Relaxed structures: amorphous SiO2/HfO2 with an oxide layer of 75% Gd and 25% Al

Each slab has the added oxide between SiO2 below and HfO2 above. Learned potentials melted, quenched and relaxed it. DFT then relaxed only its middle, for up to 12 steps.

A slab (Al2Gd6Hf24O108Si24), relaxed in r2SCAN:
164
Lattice="10.5 0 0 0 10.5 0 0 0 29" pbc="T T F"
O 4.413 2.258 5.217
O 3.94 5.146 5.268
O 2.058 3.404 5.406
O 4.41 7.723 5.522
O 5.436 10.142 5.609
O 2.868 0.084 5.678
O 1.858 6.798 5.677
O 9.622 7.086 5.726
Si 3.628 3.621 5.751
O 0.536 1.276 5.915
O 7.02 7.79 5.883
Si 4.308 0.776 5.966
Si 3.434 6.524 6.003
O 0.703 9.109 6.096
O 10.113 3.799 6.247
Si 5.616 8.594 6.173
Si 0.883 2.815 6.335
O 7.891 5.193 6.356
Si 0.564 7.515 6.354
Si 1.424 10.497 6.415
Si 8.194 6.815 6.477
Si 8.693 3.921 7.02
O 8.135 2.381 7.068
O 3.928 3.719 7.34
O 4.317 1.161 7.558
O 3.536 6.479 7.613
O 5.439 8.671 7.789
O 1.507 2.741 7.852
O 0.491 7.145 7.95
O 1.609 0.13 8.037
O 6.822 0.281 8.086
O 8.406 7.182 8.057
Si 4.563 2.6 8.295
Si 7.302 1.797 8.352
O 6.127 2.892 8.393
O 8.848 4.271 8.581
Si 1.221 1.483 8.839
Si 6.03 9.64 8.94
O 10.127 1.528 9.047
Si 9.74 7.282 8.996
Si 3.53 6.565 9.297
O 9.677 8.707 9.681
O 3.973 2.749 9.776
O 2.927 5.132 9.824
O 7.827 1.834 9.887
O 5.043 6.608 9.91
O 5.114 10.482 10.029
Si 8.89 4.725 10.105
O 9.727 6.102 10.142
O 2.569 7.662 10.127
O 6.807 8.87 10.227
O 1.814 1.387 10.319
Si 9.341 1.944 10.371
Si 3.647 4.028 10.728
O 7.442 4.826 10.778
O 9.626 3.468 10.898
Al 5.974 5.79 11.145
Si 6.006 9.947 11.335
O 9.732 0.896 11.553
O 4.922 4.436 11.631
Gd 8.881 9.135 11.586
Si 2.019 8.006 11.668
Si 2.267 1.818 11.772
O 2.586 3.424 11.822
O 7.228 0.16 12.018
O 0.433 8.165 12.061
O 2.468 9.53 12.134
O 3.668 1.202 12.354
O 5.014 9.341 12.443
O 6.687 6.283 12.667
O 2.674 6.994 12.736
O 1.187 1.705 12.96
Si 3.702 10.128 12.996
Si 10.095 1.367 13.112
Gd 7.489 3.826 13.181
O 9.14 2.534 13.581
O 8.491 7.998 13.649
Gd 3.831 3.045 14.015
Si 7.496 6.765 14.019
O 9.946 0.127 14.104
Gd 0.114 8.489 14.332
O 5.933 2.96 14.406
O 8.471 5.437 14.39
Al 2.597 6.518 14.409
O 3.594 10.319 14.546
O 3.592 5.097 14.663
O 0.845 6.416 14.796
O 6.399 6.948 15.162
O 0.422 3.475 15.595
O 3.522 7.507 15.558
Hf 10.135 5.26 15.911
O 3.595 2.604 16.065
Hf 4.858 6.072 16.1
O 1.152 9.093 16.098
Gd 9.757 1.458 16.208
O 7.857 2.284 16.52
Hf 5.955 2.501 16.498
Gd 3.708 9.529 16.647
O 5.958 4.497 16.833
Hf 2.048 3.489 17.026
O 5.34 0.66 17.118
O 1.051 5.249 17.324
O 9.002 6.044 17.359
O 3.543 5.038 17.541
O 9.429 10.19 17.564
O 0.783 2.031 17.683
O 5.373 6.775 17.899
Hf 0.874 9.156 18.021
O 2.294 0.012 18.061
O 2.115 7.655 18.394
O 5.538 2.756 18.625
Hf 5.251 4.72 18.78
O 4.835 9.293 18.823
O 2.333 3.426 19.054
Hf 2.003 5.828 19.05
Hf 5.339 0.784 19.152
O 9.985 8.198 19.206
Hf 8.868 6.521 19.263
Hf 1.781 1.51 19.413
O 7.508 8.219 19.38
Hf 8.811 9.852 19.394
Hf 5.621 7.712 19.579
O 6.923 5.654 19.78
O 0.164 0.25 19.873
O 7.142 0.357 19.882
O 0.103 5.642 19.877
O 3.878 5.774 19.942
O 3.581 0.824 20.008
O 1.87 1.748 21.544
O 5.371 1.746 21.542
O 8.871 1.746 21.542
O 5.369 6.997 21.546
O 8.875 6.995 21.549
O 1.87 6.999 21.552
O 1.872 4.473 21.744
O 5.371 4.472 21.742
O 8.874 4.47 21.742
O 1.873 9.721 21.741
O 5.373 9.72 21.739
O 8.876 9.719 21.741
Hf 0.124 0.335 22.028
Hf 3.623 0.335 22.027
Hf 7.125 0.333 22.026
Hf 0.123 5.586 22.036
Hf 3.622 5.587 22.035
Hf 7.123 5.584 22.033
Hf 1.871 2.999 23.13
Hf 5.372 2.997 23.128
Hf 8.873 2.997 23.128
Hf 5.373 8.249 23.13
Hf 8.875 8.249 23.132
Hf 1.872 8.251 23.134
O 0.12 1.703 23.501
O 3.624 1.704 23.497
O 7.122 1.704 23.496
O 0.12 6.953 23.51
O 3.628 6.955 23.506
O 7.12 6.956 23.501
O 0.122 4.144 23.558
O 3.621 4.145 23.558
O 7.122 4.145 23.555
O 0.125 9.396 23.557
O 3.622 9.397 23.554
O 7.124 9.397 23.553

A slab (Al2Gd6Hf24O108Si24), relaxed in r2SCAN:
164
Lattice="10.5 0 0 0 10.5 0 0 0 29" pbc="T T F"
O 0.461 9.756 5.082
O 0.655 1.933 5.187
O 9.621 7.134 5.277
O 3.019 0.403 5.515
O 9.746 4.379 5.581
Si 1.363 0.512 5.691
Si 9.87 8.713 5.776
O 8.379 9.39 5.765
Si 10.28 2.947 6.172
Si 9.252 5.818 6.225
O 5.738 10.232 6.195
O 7.651 5.815 6.63
O 3.642 8.702 6.633
Si 4.124 10.233 6.572
O 8.962 2.128 6.71
O 4.944 6.432 6.708
Si 7.14 9.61 6.822
O 2.16 6.698 7.171
O 0.056 8.493 7.228
O 1.25 0.537 7.308
Si 3.674 7.267 7.344
Si 6.43 6.566 7.423
O 0.745 3.134 7.488
O 6.796 8.162 7.486
O 10.139 5.967 7.581
Si 0.728 7.141 7.824
O 7.773 0.113 7.936
O 4.055 0.388 8.066
Si 8.644 1.46 8.162
Si 0.999 1.764 8.344
O 6.143 5.999 8.945
O 3.961 7.389 8.939
O 10.06 1.371 8.963
O 7.796 2.462 9.122
O 2.299 1.692 9.365
Si 3.37 0.391 9.502
O 0.575 7.284 9.47
O 2.266 9.712 9.783
Si 5.055 6.732 9.957
O 4.635 0.049 10.495
O 10.134 9.895 10.52
Si 8.108 2.889 10.676
O 5.661 8.046 10.686
O 9.278 4.033 10.762
O 7.334 10.009 10.799
O 4.372 5.76 11.044
Si 0.238 7.083 11.049
Si 1.182 9.734 10.973
Si 5.79 9.586 11.177
Si 8.799 10.487 11.324
O 8.78 1.582 11.413
O 1.114 2.985 11.432
O 6.792 3.371 11.411
O 0.724 5.599 11.474
O 1.31 8.227 11.692
O 3.645 2.318 11.813
Si 0.013 4.123 11.81
O 9.368 7.401 11.899
O 1.661 0.378 12.059
Si 2.149 2.013 12.222
Gd 5.003 3.917 12.305
O 5.564 9.567 12.774
O 9.137 9.869 12.766
Gd 2.97 6.786 12.898
O 10.075 3.846 13.332
Si 9.06 8.325 13.262
O 4.874 5.872 13.724
O 1.954 2.208 13.826
O 7.569 8.203 13.891
O 1.584 5.602 14.008
Si 6.424 9.418 14.185
O 2.83 8.404 14.259
O 7.12 0.361 14.401
Al 0.319 2.696 14.416
O 10.203 8.253 14.403
O 10.156 1.106 14.478
Gd 1.341 10.049 14.558
O 4.781 3.609 14.789
Si 5.443 5.109 15.061
Al 8.554 0.942 15.162
O 7.045 4.975 15.26
Si 0.885 5.31 15.422
O 5.513 8.946 15.408
O 1.008 3.672 15.772
O 8.568 2.551 15.943
O 9.82 5.64 15.881
O 2.318 0.834 16.095
Gd 3.179 2.835 16.116
Gd 3.766 7.94 16.193
O 4.835 5.87 16.358
O 8.833 10.197 16.404
O 1.873 6.064 16.473
Hf 8.306 4.301 16.632
Gd 9.788 8.018 16.611
O 1.218 9.12 16.706
Hf 1.91 0.093 17.935
O 6.686 4.139 17.852
O 3.468 4.218 18.045
O 3.789 9.487 17.991
Hf 8.658 0.364 18.237
O 0.137 1.196 18.237
O 6.878 1.513 18.177
O 3.628 1.563 18.175
O 6.814 6.807 18.156
O 0.133 6.661 18.301
O 3.553 6.865 18.337
Hf 5.28 5.52 18.411
Hf 1.899 5.657 18.456
O 7.07 9.611 18.634
Hf 5.322 0.202 18.728
O 9.556 9.155 18.716
O 8.982 3.626 18.759
Hf 7.033 2.956 19.54
O 1.463 3.982 19.494
O 1.72 9.228 19.559
Hf 0.017 2.589 19.716
Hf 3.471 2.886 19.704
Hf 6.937 7.935 19.74
Hf 0.059 7.908 19.82
Hf 3.492 8.245 19.801
O 5.264 4.028 19.876
O 5.166 9.307 20.144
O 8.718 1.502 20.188
O 1.846 1.573 20.223
O 5.234 1.551 20.219
O 5.255 6.754 20.217
O 1.849 6.744 20.253
O 8.72 7.066 20.305
O 0.008 2.734 21.875
O 3.505 2.735 21.872
O 7.007 2.736 21.872
O 0.01 7.986 21.868
O 3.508 7.985 21.87
O 7.011 7.987 21.869
O 0.007 0.207 22.068
O 3.507 0.208 22.065
O 7.01 0.21 22.066
O 0.005 5.458 22.069
O 3.508 5.458 22.067
O 7.006 5.458 22.067
Hf 1.757 1.322 22.356
Hf 5.258 1.323 22.354
Hf 8.759 1.323 22.358
Hf 1.757 6.572 22.352
Hf 5.257 6.574 22.353
Hf 8.755 6.572 22.355
Hf 0.006 3.986 23.458
Hf 3.507 3.986 23.457
Hf 7.005 3.986 23.457
Hf 0.007 9.234 23.456
Hf 3.507 9.236 23.454
Hf 7.008 9.237 23.454
O 1.757 2.69 23.829
O 5.256 2.69 23.827
O 8.758 2.691 23.829
O 1.757 7.94 23.823
O 5.259 7.942 23.825
O 8.758 7.941 23.826
O 1.757 5.132 23.88
O 5.257 5.132 23.881
O 8.753 5.132 23.883
O 1.758 10.381 23.882
O 5.257 10.382 23.879
O 8.757 10.383 23.884

A slab (Al2Gd6Hf24O108Si24), relaxed in r2SCAN:
164
Lattice="10.5 0 0 0 10.5 0 0 0 29" pbc="T T F"
O 3.448 8.718 5.041
O 0.634 7.739 5.196
O 6.03 9.548 5.171
O 8.596 8.468 5.53
O 4.009 0.845 5.638
O 7.993 0.663 5.803
Si 2.166 7.961 5.767
Si 4.506 9.771 5.753
O 9.42 3.087 5.921
Si 7.485 9.611 5.944
O 9.349 5.873 6.013
O 2.666 6.396 5.993
O 3.148 3.468 6.105
Si 9.773 7.464 6.085
O 10.472 0.589 6.187
Si 9.185 1.55 6.481
Si 3.411 1.947 6.7
Si 9.834 4.478 6.726
Si 2.521 4.906 6.701
O 0.948 4.583 6.875
O 1.863 9.152 6.881
Si 1.078 0.036 7.243
O 2.069 1.305 7.358
O 4.611 9.432 7.35
O 7.209 9.273 7.507
O 10.144 7.732 7.662
O 4.399 2.02 7.998
O 8.902 1.745 8.081
O 3.348 5.159 8.059
O 9.188 4.302 8.215
Si 5.838 8.989 8.305
O 6.654 3.185 8.414
O 0.243 10.16 8.583
O 5.655 7.423 8.693
Si 8.25 3.094 8.778
Si 0.102 8.564 8.99
Si 5.265 2.713 9.15
O 1.5 7.958 9.607
Si 3.422 5.06 9.667
O 5.87 9.799 9.678
O 4.22 3.685 9.938
O 6.716 5.391 10.046
Si 5.793 6.729 10.164
O 9.498 8.333 10.164
O 4.294 6.204 10.348
O 5.752 1.756 10.354
O 8.327 3.329 10.393
O 2.013 5.469 10.394
Si 5.829 0.267 10.925
Si 1.881 7.046 10.915
Si 7.855 4.771 11.005
O 9.062 5.825 10.987
Si 9.488 7.306 11.431
O 6.2 7.56 11.46
O 4.515 10.463 11.849
O 7.096 0.139 11.942
O 0.547 7.086 11.919
O 2.908 7.631 12.008
O 7.276 4.607 12.53
O 8.67 7.871 12.681
O 8.027 2.192 13.347
Si 4.376 0.138 13.431
Si 7.276 0.79 13.416
Gd 5.872 7.317 13.569
O 2.848 0.52 13.821
Si 7.998 3.769 13.773
O 9.504 4.299 13.847
O 5.664 1.126 13.927
Gd 1.97 7.49 13.936
O 0.495 9.492 13.983
O 4.056 3.539 14.268
O 4.721 9.284 14.307
O 3.994 6.316 14.465
Hf 9.178 8.43 14.516
O 7.943 10.277 14.469
O 10.444 6.881 14.744
O 1.82 4.937 14.766
Si 1.587 10.413 14.759
Si 3.461 4.865 14.928
Al 0.018 5.161 14.913
O 7.088 3.908 15.092
O 7.335 7.822 15.058
O 1.046 1.111 15.647
O 2.372 9.2 15.592
Gd 5.416 2.733 15.745
Al 4.027 9.558 16.025
O 4.377 0.748 16.525
Gd 1.536 2.979 16.479
O 10.369 4.392 16.46
O 3.772 4.454 16.54
O 9.249 8.642 16.623
Gd 7.197 9.584 16.629
O 4.955 8.371 16.866
O 8.259 0.985 17.201
O 2.876 2.717 18.304
O 5.479 2.837 18.309
O 0.191 2.609 18.426
O 0.522 6.5 18.382
Hf 9.842 8.135 18.445
Gd 9.622 4.772 18.469
O 5.577 6.131 18.493
O 3.126 6.396 18.462
O 3.215 9.726 18.492
O 0.453 9.907 18.467
O 5.805 10.144 18.484
Hf 9.503 0.882 18.648
Hf 4.179 1.015 18.636
Hf 4.111 4.609 18.606
Hf 4.368 7.969 18.728
O 8.397 6.774 18.955
O 8.437 9.477 19.101
O 7.817 4.337 19.663
O 7.969 1.349 19.969
Hf 1.536 2.751 20.002
Hf 6.609 2.837 20.016
Hf 6.841 6.135 19.967
Hf 1.706 6.367 20.006
Hf 1.738 9.792 20.029
O 2.726 4.516 20.071
Hf 6.865 10.064 20.087
O 2.765 1.074 20.172
O 2.88 8.06 20.307
O 5.822 8.091 20.314
O 0.262 4.577 20.427
O 0.289 8.104 20.444
O 0.241 1.063 20.52
O 5.407 1.122 20.476
O 5.395 4.521 20.477
O 1.397 2.837 22.118
O 6.646 2.827 22.119
O 1.399 6.326 22.112
O 6.648 6.329 22.116
O 1.399 9.829 22.117
O 6.649 9.823 22.118
O 4.121 2.827 22.311
O 9.37 2.832 22.309
O 4.123 6.327 22.308
O 9.373 6.329 22.305
O 4.123 9.826 22.309
O 9.374 9.832 22.311
Hf 5.238 1.076 22.602
Hf 10.487 1.082 22.601
Hf 5.238 4.578 22.601
Hf 10.49 4.581 22.599
Hf 5.241 8.076 22.602
Hf 10.49 8.078 22.596
Hf 2.653 2.828 23.7
Hf 7.903 2.829 23.702
Hf 2.654 6.326 23.697
Hf 7.906 6.327 23.699
Hf 2.654 9.825 23.699
Hf 7.904 9.827 23.7
O 1.36 1.084 24.071
O 3.8 1.075 24.124
O 6.61 1.077 24.072
O 9.051 1.08 24.127
O 1.362 4.584 24.074
O 3.803 4.577 24.125
O 6.613 4.581 24.072
O 9.054 4.579 24.124
O 1.363 8.078 24.068
O 3.803 8.076 24.125
O 6.613 8.078 24.075
O 9.055 8.077 24.121

A slab (Al2Gd6Hf24O108Si24), relaxed in r2SCAN:
164
Lattice="10.5 0 0 0 10.5 0 0 0 29" pbc="T T F"
O 6.463 9.793 5.248
O 0.962 0.732 5.302
O 8.982 10.395 5.309
O 3.79 0.089 5.53
O 8.366 7.775 5.486
O 9.45 2.54 5.55
O 7.145 3.904 5.629
Si 7.912 9.303 5.827
Si 9.97 1.032 5.91
O 9.337 5.275 5.859
O 4.889 5.607 5.932
O 4.597 8.189 5.977
Si 5.062 9.721 6.086
Si 2.286 0.317 6.166
O 4.737 3.018 6.172
Si 8.681 3.822 6.197
Si 5.747 4.28 6.364
Si 9.066 6.73 6.541
Si 4.341 6.861 6.837
O 0.046 7.358 6.871
O 1.889 9.407 6.878
O 2.49 1.681 7.04
O 2.732 6.909 7.183
Si 3.699 2.698 7.362
Si 1.471 7.931 7.435
O 9.979 0.842 7.525
O 7.829 9.237 7.461
O 5.452 10.163 7.625
O 8.748 3.639 7.817
O 8.011 6.479 7.801
O 3.157 4.156 7.902
O 6.177 4.528 7.915
O 5.326 6.929 8.147
O 0.675 4.201 8.541
Si 6.609 5.971 8.521
Si 6.807 9.943 8.516
O 4.516 2.015 8.581
Si 9.385 0.837 9.028
O 1.232 8.126 9.009
O 7.709 0.719 9.104
Si 9.724 3.806 9.124
Si 2.158 4.101 9.177
O 9.603 2.285 9.784
O 6.358 9.126 9.808
O 10.03 10.083 9.803
O 2.419 2.704 9.945
Si 3.824 1.853 10.056
O 6.753 5.803 10.096
O 3.256 0.328 10.187
Si 0.362 8.735 10.214
O 9.517 4.888 10.331
O 2.35 5.23 10.309
O 9.811 7.604 10.714
O 4.907 2.307 11.115
O 4.142 8.714 11.336
Si 5.74 9.046 11.311
O 1.476 9.123 11.328
Si 9.776 6.122 11.424
Si 2.946 9.813 11.395
Gd 7.012 1.781 11.509
Si 2.127 5.181 11.915
O 6.068 10.409 12.116
Gd 6.556 5.786 12.203
O 0.763 6.076 12.169
O 6.538 7.953 12.164
O 1.775 3.716 12.58
O 3.442 5.767 12.623
O 8.68 6.012 12.576
O 8.574 0.772 12.675
O 2.978 0.141 12.783
O 6.88 3.44 12.999
Gd 7.345 9.383 13.86
O 0.601 0.029 14.019
Al 9.67 1.067 13.974
Si 2.166 0.377 14.147
Si 1.554 3.447 14.185
Al 3.805 5.608 14.322
O 10.41 2.676 14.369
O 5.497 5.096 14.373
Si 6.347 3.706 14.503
O 2.32 1.95 14.646
O 0.778 4.826 14.8
O 6.253 7.563 14.836
O 3.031 4.14 14.905
O 9.212 8.501 14.885
Gd 0.502 7.143 14.995
O 3.237 7.07 15.081
O 8.507 0.553 15.278
O 5.495 2.558 15.265
O 2.904 9.948 15.28
O 7.649 4.079 15.464
O 5.857 9.958 15.526
Hf 9.636 4.1 15.767
Hf 4.665 8.321 15.824
O 9.549 5.994 16.172
Gd 7.368 6.517 16.426
Hf 3.612 2.908 16.455
Hf 9.511 9.693 16.518
Gd 6.554 1.089 16.643
O 0.789 8.611 16.702
O 0.503 0.678 16.797
Hf 2.184 9.99 17.168
O 3.978 1.098 17.284
O 5.449 7.208 17.297
O 1.91 3.06 17.46
O 8.541 8.243 17.526
O 4.828 3.966 17.553
O 9.728 3.564 17.673
O 3.636 8.78 17.703
O 8.646 0.73 17.84
Hf 0.545 1.952 18.302
O 7.304 5.274 18.542
O 6.127 0.633 18.823
O 2.016 0.629 18.913
Hf 4.889 7.816 19.159
Hf 5.603 4.246 19.305
Hf 4.083 0.84 19.366
Hf 8.805 4.27 19.423
Hf 8.599 7.896 19.529
O 6.73 8.236 19.461
Hf 7.925 0.947 19.638
O 7.247 2.928 19.567
O 9.784 2.408 19.946
O 4.755 5.97 19.943
O 9.552 6.086 19.947
O 4.534 2.642 20.024
O 9.313 9.675 19.973
O 4.399 9.54 20.083
O 8.418 0.818 21.648
O 8.419 4.314 21.648
O 8.421 7.811 21.645
O 3.165 0.812 21.662
O 3.166 4.301 21.669
O 3.168 7.8 21.661
O 5.689 0.814 21.846
O 5.692 7.81 21.842
O 0.443 0.814 21.858
O 0.444 4.312 21.861
O 5.691 4.312 21.851
O 0.447 7.814 21.852
Hf 4.571 2.562 22.148
Hf 9.828 2.564 22.14
Hf 4.574 6.06 22.147
Hf 9.829 6.064 22.136
Hf 4.576 9.56 22.139
Hf 9.831 9.564 22.137
Hf 1.911 0.81 23.249
Hf 7.159 0.814 23.231
Hf 7.163 4.314 23.233
Hf 1.911 7.809 23.247
Hf 7.162 7.813 23.228
Hf 1.909 4.309 23.253
O 3.202 2.554 23.626
O 8.45 2.567 23.605
O 3.201 6.058 23.621
O 8.451 6.067 23.6
O 3.203 9.555 23.61
O 8.45 9.564 23.598
O 0.759 2.561 23.677
O 6.011 2.563 23.667
O 0.758 6.064 23.673
O 6.011 6.067 23.667
O 0.76 9.561 23.674
O 6.011 9.564 23.66

A slab (Al2Gd6Hf24O108Si24), relaxed in r2SCAN:
164
Lattice="10.5 0 0 0 10.5 0 0 0 29" pbc="T T F"
O 3.967 4.629 5.089
O 3.258 1.998 5.324
O 1.226 3.705 5.38
O 4.621 7.228 5.422
Si 2.859 3.557 5.684
O 6.643 5.344 5.752
Si 5.016 5.669 5.836
O 9.304 4.615 6.132
O 6.356 9.007 6.086
O 3.869 9.921 6.141
O 9.648 1.973 6.152
O 8.404 7.239 6.19
O 8.76 9.915 6.313
Si 10.417 3.417 6.362
Si 4.815 8.59 6.356
Si 8.084 5.656 6.516
Si 3.644 0.997 6.571
Si 7.81 8.662 6.718
Si 8.967 0.831 7.101
O 5.014 1.647 7.159
O 2.965 3.715 7.295
O 4.716 5.544 7.413
O 2.458 1.23 7.713
O 7.546 1.38 7.659
O 0.539 3.223 7.881
O 4.599 8.04 7.885
O 8.011 5.58 8.145
O 2.336 6.853 8.069
Si 2.073 2.758 8.247
Si 6.07 1.26 8.306
Si 3.93 6.607 8.311
O 9.85 0.458 8.395
O 7.625 8.585 8.351
O 5.637 10.237 8.675
O 10.43 6.488 8.869
O 0.984 8.976 8.961
Si 1.232 7.39 9.13
Si 9.032 5.808 9.366
Si 6.632 9.301 9.551
Si 0.265 10.28 9.614
O 5.867 2.129 9.652
O 2.325 3.26 9.734
O 4.213 6.213 9.823
O 1.483 0.675 10.273
O 9.179 4.459 10.286
O 8.349 6.894 10.331
O 5.868 8.235 10.506
O 1.831 7.017 10.626
O 6.909 10.498 10.73
O 9.86 9.722 10.843
O 4.188 0.537 10.99
Si 5.707 1.169 10.988
Si 3.218 6.344 11.08
Si 2.158 3.612 11.294
Si 2.633 0.735 11.509
O 3.21 4.816 11.631
O 0.773 4.252 11.724
Si 9.671 4.326 11.855
Si 8.136 6.821 11.916
Si 5.565 7.74 12.013
O 2.61 2.299 12.063
O 6.552 6.391 12.175
O 4.046 7.165 12.197
O 5.987 2.098 12.271
O 8.288 8.325 12.41
Si 9.58 9.345 12.42
O 9.153 5.742 12.543
O 2.242 10.312 12.714
O 9.222 3.179 12.856
Gd 5.338 4.259 13.022
O 0.192 8.475 13.204
O 5.813 8.733 13.243
O 9.312 0.151 13.273
Gd 7.794 1.778 13.782
O 3.62 4.279 14.28
O 6.8 3.786 14.412
O 0.729 5.748 14.57
Al 0.036 7.35 14.578
Gd 1.186 10.364 14.597
Si 5.679 8.241 14.821
O 5.794 6.639 14.884
O 1.547 2.077 14.979
Gd 10.419 3.712 15.261
O 8.967 7.667 15.307
O 4.195 8.588 15.336
O 4.633 1.408 15.425
O 8.983 1.84 15.551
Hf 3.251 2.881 15.646
Gd 2.738 6.232 15.581
O 1.329 8.106 15.56
O 6.571 9.289 15.757
Gd 6.725 5.117 16.153
O 1.824 4.246 16.524
O 2.578 10.243 16.501
Hf 4.538 10.3 16.481
O 4.644 4.287 16.616
O 8.788 4.532 16.661
O 10.225 10.064 16.651
Hf 8.455 8.667 16.845
Al 9.393 1.06 17.052
O 2.796 7.286 17.645
O 7.195 7.332 17.606
Hf 1.417 8.854 17.552
O 10.266 2.45 17.768
O 7.997 0.33 17.945
O 3.209 2.349 17.851
O 10.111 7.835 17.916
O 6.713 3.067 18.117
O 5.017 0.269 18.411
Hf 1.466 3.491 18.416
Hf 4.72 3.772 18.508
Hf 8.767 3.813 18.526
O 0.082 4.826 18.934
O 5.324 5.579 18.959
O 2.119 9.974 19.047
O 2.952 4.723 19.122
Hf 6.788 1.356 19.286
O 8.209 5.455 19.443
Hf 3.208 0.977 19.526
Hf 3.345 6.655 19.475
Hf 6.749 6.909 19.509
Hf 10.044 6.672 19.557
O 1.458 7.39 19.94
O 1.727 2.296 19.976
O 4.972 2.318 19.979
O 8.356 2.406 19.956
O 4.948 7.829 19.999
O 8.464 7.895 20.05
O 3.232 1.193 21.632
O 6.729 1.195 21.63
O 10.227 1.193 21.627
O 3.232 6.443 21.63
O 6.725 6.444 21.632
O 10.23 6.442 21.628
O 3.233 3.72 21.823
O 6.726 3.721 21.825
O 10.232 3.718 21.823
O 3.232 8.97 21.824
O 6.728 8.972 21.822
O 10.23 8.97 21.823
Hf 1.482 2.604 22.111
Hf 4.979 2.603 22.115
Hf 8.479 2.604 22.112
Hf 1.48 7.855 22.109
Hf 4.98 7.853 22.113
Hf 8.479 7.855 22.112
Hf 3.232 5.19 23.214
Hf 6.729 5.189 23.216
Hf 10.231 5.19 23.211
Hf 3.232 10.439 23.215
Hf 6.731 10.44 23.214
Hf 10.231 10.442 23.212
O 1.476 1.235 23.584
O 4.984 1.234 23.59
O 8.482 1.234 23.587
O 1.483 4.042 23.638
O 4.978 4.039 23.645
O 8.479 4.04 23.638
O 1.477 6.484 23.581
O 4.98 6.483 23.588
O 8.482 6.481 23.582
O 1.483 9.294 23.636
O 4.981 9.291 23.641
O 8.479 9.292 23.638

A slab (Al2Gd6Hf24O108Si24), relaxed in r2SCAN:
164
Lattice="10.5 0 0 0 10.5 0 0 0 29" pbc="T T F"
O 2.502 4.258 5.116
O 5.231 5.897 5.338
O 10.445 3.09 5.534
Si 3.899 4.96 5.765
O 7.493 2.953 5.96
O 7.966 6.501 5.995
Si 1.437 3.488 6.129
O 4.702 3.563 6.093
Si 9.06 3.06 6.475
Si 6.396 6.218 6.482
O 0.376 6.528 6.508
O 3.147 6.063 6.738
O 2.119 2.193 6.793
Si 6.14 3.351 6.842
Si 9.309 6.097 6.878
O 9.16 4.525 7.119
O 5.918 7.503 7.338
O 6.425 4.864 7.419
Si 1.668 5.991 7.428
O 9.197 1.808 7.508
O 1.319 4.409 7.489
O 5.834 2.175 7.912
O 5.696 10.062 8.076
O 3.481 0.656 8.158
Si 2.323 1.757 8.345
O 9.209 6.753 8.326
Si 6.169 8.598 8.497
Si 5.029 0.92 8.576
O 7.749 8.847 8.689
O 0.892 1.212 8.867
O 1.892 6.64 8.908
Si 9.854 1.72 8.99
O 2.893 2.72 9.547
Si 8.589 7.7 9.457
O 10.031 3.224 9.561
O 5.421 8.123 9.876
O 9.188 0.716 10.024
O 5.045 1.322 10.167
O 9.643 8.581 10.282
O 7.556 6.835 10.378
Si 1.608 6.448 10.479
O 0.164 5.625 10.62
Si 3.828 2.221 10.802
Si 10.114 4.04 10.919
Si 6.12 7.227 11.055
Si 9.313 9.983 11.101
O 2.724 5.545 11.183
O 8.559 4.172 11.419
O 5.279 5.907 11.432
O 1.476 7.756 11.448
O 4.304 3.52 11.599
O 3.13 1.233 11.866
O 7.944 10.081 11.893
Si 4.04 5.053 11.994
O 0.17 10.038 12.049
O 0.489 3.695 12.217
O 6.205 8.044 12.458
Si 1.152 8.889 12.644
O 8.773 7.512 12.703
Si 8.118 3.543 12.881
Gd 10.284 6.089 12.92
O 6.593 3.236 13.183
O 8.885 2.133 13.256
O 2.461 9.665 13.255
Si 3.002 0.723 13.4
Gd 6.944 0.843 13.411
Si 7.508 8.077 13.456
O 3.761 5.184 13.599
O 8.868 4.636 13.877
O 0.627 7.968 13.852
O 4.421 0.464 14.226
O 2.156 1.764 14.288
Gd 0.239 2.914 14.361
O 7.575 9.412 14.395
O 1.211 5.328 14.58
O 7.256 7.023 14.737
Si 2.828 5.507 14.913
O 3.015 7.066 15.424
O 9.926 0.992 15.597
O 6.841 1.612 15.571
Gd 7.589 5.052 15.684
Hf 3.83 9.207 15.821
Gd 4.689 2.279 15.917
Gd 0.66 7.273 16.023
O 2.981 4.361 16.093
O 5.665 9.102 16.093
O 1.558 9.621 16.08
O 9.537 8.959 16.181
Al 8.414 1.786 16.31
O 9.148 3.384 16.271
Hf 7.449 8.388 16.306
Si 0.051 10.211 16.342
O 5.722 4.23 16.435
O 9.507 5.935 16.635
O 3.596 0.345 17.017
O 6.954 6.695 17.48
O 3.702 8.403 17.778
O 8.303 1.143 17.926
O 0.766 3.052 17.925
O 0.211 0.114 18
O 4.196 2.986 18.055
Hf 2.487 4.241 18.137
Hf 9.671 4.501 18.057
O 0.89 8.16 18.056
O 7.853 9.045 18.196
Hf 2.246 9.714 18.282
O 7.658 3.914 18.353
Hf 5.729 4.702 18.395
O 1.02 5.56 18.534
O 3.831 5.66 18.647
Al 9.078 10.159 18.855
O 9.168 6.174 19.383
Hf 7.538 7.444 19.433
O 5.998 0.984 19.483
Hf 4.316 7.474 19.531
O 2.413 0.782 19.556
Hf 0.586 1.928 19.62
Hf 7.635 2.184 19.554
Hf 0.394 7.18 19.629
Hf 4.274 1.813 19.67
O 5.989 6.176 19.771
O 2.398 3.345 20.012
O 5.798 3.414 20.043
O 9.599 3.41 19.96
O 2.459 8.466 20.029
O 5.855 8.643 20.035
O 9.482 8.704 20.014
O 9.359 0.894 20.097
O 0.669 2.236 21.663
O 4.167 2.236 21.663
O 7.669 2.238 21.662
O 0.67 7.486 21.665
O 4.168 7.486 21.666
O 7.672 7.487 21.665
O 0.675 4.763 21.86
O 4.173 4.762 21.859
O 7.674 4.764 21.857
O 0.673 10.012 21.859
O 4.173 10.011 21.859
O 7.673 10.013 21.856
Hf 2.423 3.647 22.149
Hf 5.924 3.649 22.147
Hf 9.424 3.65 22.147
Hf 5.923 8.899 22.148
Hf 9.422 8.899 22.149
Hf 2.422 8.898 22.151
Hf 0.673 0.984 23.247
Hf 4.174 0.985 23.247
Hf 7.674 0.985 23.245
Hf 0.675 6.234 23.249
Hf 4.175 6.232 23.249
Hf 7.675 6.234 23.248
O 2.42 2.277 23.622
O 5.92 2.279 23.618
O 9.42 2.279 23.618
O 2.42 7.527 23.624
O 5.921 7.528 23.621
O 9.423 7.528 23.622
O 2.426 5.086 23.674
O 5.926 5.087 23.673
O 9.424 5.087 23.673
O 2.424 10.336 23.673
O 5.925 10.337 23.672
O 9.423 10.337 23.673
